Relaxed structures: Pm-3m TmTl(111) on Fm-3m Rb2Te(111)

4 cells of TmTl(111) on 3 of Rb2Te(111), with [1-10] along [1-21]; the film is strained by −0.9% and −0.9% in the plane and +1.1% along its normal. The learned potential PET-MAD placed the film on the substrate, for up to three pairs of terminations. DFT then relaxed up to 6 Å on each side of the interface, with the rest of the substrate held and the rest of the film rigid, and the same atoms of each slab alone.

The interface (24 Rb, 12 Te, 24 Tl and 24 Tm atoms), relaxed in r2SCAN+rVV10:
84
Lattice="0 10.3962 0 -9.0034 -5.1981 0 0 0 44.8" pbc="T T F"
Rb -3.003 -1.728 6.941
Rb -6.004 3.47 6.941
Rb -0.002 3.47 6.941
Te -6.004 0.004 8.123
Te -0.002 0.004 8.123
Te -3.003 5.203 8.123
Rb -5.998 -3.458 9.389
Rb -8.999 1.74 9.389
Rb -2.997 1.74 9.389
Rb -6.002 0 11.825
Rb 0 0 11.825
Rb -3.001 5.198 11.825
Te -6.002 -3.465 13.05
Te -3.001 1.733 13.05
Te 0 6.931 13.05
Rb -3.001 -1.733 14.275
Rb -6.002 3.465 14.275
Rb 0 3.465 14.275
Rb -6.002 -3.465 16.726
Rb -3.001 1.733 16.726
Rb 0 6.931 16.726
Te -3.001 -1.733 17.951
Te -6.002 3.465 17.951
Te 0 3.465 17.951
Rb -6.002 0 19.176
Rb 0 0 19.176
Rb -3.001 5.198 19.176
Rb -2.972 -1.703 21.708
Rb -5.718 3.529 21.801
Rb -8.819 -1.833 21.985
Te -8.835 5.136 22.462
Rb -8.877 1.679 22.593
Te -2.798 5.128 22.928
Te -5.84 0.116 22.986
Rb -2.81 1.606 23.845
Rb -5.61 7.133 23.844
Tm -8.438 4.671 25.331
Tm -6.324 1.116 25.947
Tl -0.084 2.447 25.861
Tl -5.429 4.101 25.857
Tm -2.243 4.676 26.061
Tl -0.275 7.002 26.089
Tl -2.435 -1.002 26.389
Tm -6.457 -3.64 27.329
Tl -3.52 1.811 27.485
Tl -7.861 -0.843 27.871
Tl -3.407 6.938 27.938
Tl -7.753 3.925 28.15
Tm -4.8 -0.771 28.799
Tm -0.58 1.633 28.854
Tm -4.717 4.23 29.035
Tm -0.464 6.798 29.127
Tl -1.937 -0.921 30.006
Tl -6.333 1.668 30.043
Tl -1.835 4.192 30.091
Tl -6.421 -3.508 30.281
Tm -7.887 -0.934 31.17
Tm -3.385 1.665 31.17
Tm -7.887 4.264 31.17
Tm -3.385 6.863 31.17
Tl -4.886 -0.934 32.252
Tl -0.384 1.665 32.252
Tl -4.886 4.264 32.252
Tl -0.384 6.863 32.252
Tm -6.39 -3.533 33.406
Tm -1.888 -0.934 33.406
Tm -6.39 1.665 33.406
Tm -1.888 4.264 33.406
Tl -7.89 -0.932 34.459
Tl -3.388 1.667 34.459
Tl -7.89 4.266 34.459
Tl -3.388 6.865 34.459
Tm -4.892 -0.934 35.653
Tm -0.39 1.665 35.653
Tm -4.892 4.264 35.653
Tm -0.39 6.863 35.653
Tl -6.391 -3.535 37.039
Tl -1.889 -0.936 37.039
Tl -6.391 1.663 37.039
Tl -1.889 4.262 37.039
Tm -7.891 -0.934 37.623
Tm -3.39 1.665 37.623
Tm -7.891 4.264 37.623
Tm -3.39 6.864 37.623

The strained slab of Pm-3m TmTl(111) alone (24 Tl and 24 Tm atoms), relaxed in r2SCAN+rVV10:
48
Lattice="0 10.3962 0 -9.0034 -5.1981 0 0 0 25.6" pbc="T T F"
Tl -4.519 -0.882 7.002
Tl -0.017 1.716 7.002
Tl -4.52 4.315 7.003
Tl -0.019 6.914 7.002
Tm -6.012 -3.469 8.076
Tm -1.511 -0.869 8.076
Tm -6.013 1.73 8.074
Tm -1.512 4.328 8.074
Tl -7.514 -0.868 8.881
Tl -3.012 1.731 8.885
Tl -7.513 4.33 8.884
Tl -3.01 6.929 8.883
Tm -4.514 -0.872 10.216
Tm -0.012 1.728 10.216
Tm -4.513 4.327 10.217
Tm -0.011 6.925 10.216
Tl -6.015 -3.473 11.271
Tl -1.513 -0.874 11.271
Tl -6.015 1.725 11.271
Tl -1.512 4.324 11.271
Tm -7.515 -0.873 12.319
Tm -3.013 1.726 12.319
Tm -7.515 4.325 12.319
Tm -3.013 6.924 12.319
Tl -4.514 -0.873 13.401
Tl -0.012 1.726 13.401
Tl -4.514 4.325 13.401
Tl -0.012 6.924 13.401
Tm -6.017 -3.473 14.555
Tm -1.516 -0.874 14.555
Tm -6.017 1.725 14.555
Tm -1.516 4.324 14.555
Tl -7.518 -0.872 15.607
Tl -3.016 1.727 15.607
Tl -7.518 4.326 15.607
Tl -3.016 6.925 15.607
Tm -4.519 -0.873 16.802
Tm -0.018 1.726 16.802
Tm -4.519 4.325 16.802
Tm -0.018 6.924 16.802
Tl -6.019 -3.474 18.187
Tl -1.517 -0.875 18.187
Tl -6.019 1.724 18.187
Tl -1.517 4.323 18.187
Tm -7.519 -0.873 18.771
Tm -3.018 1.726 18.771
Tm -7.519 4.325 18.771
Tm -3.018 6.924 18.771

The interface (24 Rb, 12 Te, 24 Tl and 24 Tm atoms), relaxed in r2SCAN+rVV10:
84
Lattice="0 10.3962 0 -9.0034 -5.1981 0 0 0 44.8" pbc="T T F"
Rb -3.003 -1.728 6.756
Rb -6.004 3.47 6.756
Rb -0.002 3.47 6.756
Te -6.004 0.004 7.938
Te -0.002 0.004 7.938
Te -3.003 5.203 7.938
Rb -5.998 -3.458 9.204
Rb -8.999 1.74 9.204
Rb -2.997 1.74 9.204
Rb -6.002 0 11.64
Rb 0 0 11.64
Rb -3.001 5.198 11.64
Te -6.002 -3.465 12.865
Te -3.001 1.733 12.865
Te 0 6.931 12.865
Rb -3.001 -1.733 14.09
Rb -6.002 3.465 14.09
Rb 0 3.465 14.09
Rb -6.002 -3.465 16.541
Rb -3.001 1.733 16.541
Rb 0 6.931 16.541
Te -3.001 -1.733 17.766
Te -6.002 3.465 17.766
Te 0 3.465 17.766
Rb -6.002 0 18.991
Rb 0 0 18.991
Rb -3.001 5.198 18.991
Rb -8.952 -1.723 21.32
Rb -3.007 -1.699 21.436
Rb -5.998 3.493 21.562
Te -0.062 10.037 22.747
Te -5.636 0.171 22.759
Te -3.316 5.489 22.752
Rb -8.91 1.252 23.499
Rb -2.597 2.127 23.502
Rb -6.513 -3.274 23.553
Tm -0.039 9.174 25.749
Tm -4.865 0.648 25.75
Tm -4.045 5.941 25.755
Tl -5.985 3.525 26.358
Tm -8.973 -1.665 26.458
Tl -1.747 1.03 26.725
Tl -1.252 6.311 26.741
Tl -5.921 -1.963 26.76
Tm -2.976 -1.669 27.906
Tm -7.409 1.059 27.984
Tm -3.158 3.507 27.956
Tm -7.39 5.973 27.964
Tl -4.47 0.926 29.108
Tl -8.988 3.539 29.101
Tl -4.463 6.14 29.094
Tl -8.989 -1.671 29.337
Tm -5.978 -1.665 30.185
Tm -1.476 0.924 30.179
Tm -5.98 3.531 30.222
Tm -1.488 6.132 30.184
Tl -7.476 -4.254 31.315
Tl -2.974 -1.655 31.315
Tl -7.476 0.944 31.315
Tl -2.974 3.543 31.315
Tm -8.976 -1.655 32.397
Tm -4.475 0.944 32.397
Tm -8.976 3.543 32.397
Tm -4.475 6.142 32.397
Tl -5.974 -1.654 33.55
Tl -1.473 0.946 33.55
Tl -5.974 3.545 33.55
Tl -1.473 6.144 33.55
Tm -7.479 -4.254 34.622
Tm -2.977 -1.655 34.622
Tm -7.479 0.944 34.622
Tm -2.977 3.543 34.622
Tl -8.981 -1.654 35.987
Tl -4.48 0.945 35.987
Tl -8.981 3.544 35.987
Tl -4.48 6.143 35.987
Tm -5.977 -1.654 36.917
Tm -1.475 0.945 36.917
Tm -5.977 3.544 36.917
Tm -1.475 6.144 36.917
Tl -7.476 -4.253 37.875
Tl -2.974 -1.654 37.875
Tl -7.476 0.946 37.875
Tl -2.974 3.545 37.875

The strained slab of Pm-3m TmTl(111) alone (24 Tl and 24 Tm atoms), relaxed in r2SCAN+rVV10:
48
Lattice="0 10.3962 0 -9.0034 -5.1981 0 0 0 25.6" pbc="T T F"
Tm -8.996 -1.653 7.029
Tm -4.494 0.946 7.029
Tm -8.996 3.545 7.029
Tm -4.494 6.144 7.029
Tl -5.996 -1.655 7.457
Tl -1.494 0.944 7.457
Tl -5.996 3.543 7.457
Tl -1.494 6.142 7.457
Tm -7.496 -4.255 8.841
Tm -2.995 -1.656 8.841
Tm -7.496 0.943 8.841
Tm -2.995 3.542 8.841
Tl -8.992 -1.647 10.083
Tl -4.49 0.952 10.083
Tl -8.992 3.551 10.083
Tl -4.49 6.15 10.083
Tm -5.992 -1.649 11.091
Tm -1.49 0.95 11.091
Tm -5.992 3.549 11.091
Tm -1.49 6.148 11.091
Tl -7.486 -4.238 12.206
Tl -2.984 -1.639 12.206
Tl -7.486 0.96 12.206
Tl -2.984 3.56 12.206
Tm -8.987 -1.639 13.288
Tm -4.485 0.96 13.288
Tm -8.987 3.56 13.288
Tm -4.485 6.159 13.288
Tl -5.985 -1.637 14.442
Tl -1.483 0.962 14.442
Tl -5.985 3.561 14.442
Tl -1.483 6.16 14.442
Tm -7.489 -4.238 15.514
Tm -2.988 -1.639 15.514
Tm -7.489 0.96 15.514
Tm -2.988 3.559 15.514
Tl -8.992 -1.638 16.879
Tl -4.49 0.961 16.879
Tl -8.992 3.56 16.879
Tl -4.49 6.159 16.879
Tm -5.987 -1.637 17.808
Tm -1.486 0.962 17.808
Tm -5.987 3.561 17.808
Tm -1.486 6.16 17.808
Tl -7.486 -4.236 18.767
Tl -2.984 -1.637 18.767
Tl -7.486 0.962 18.767
Tl -2.984 3.561 18.767
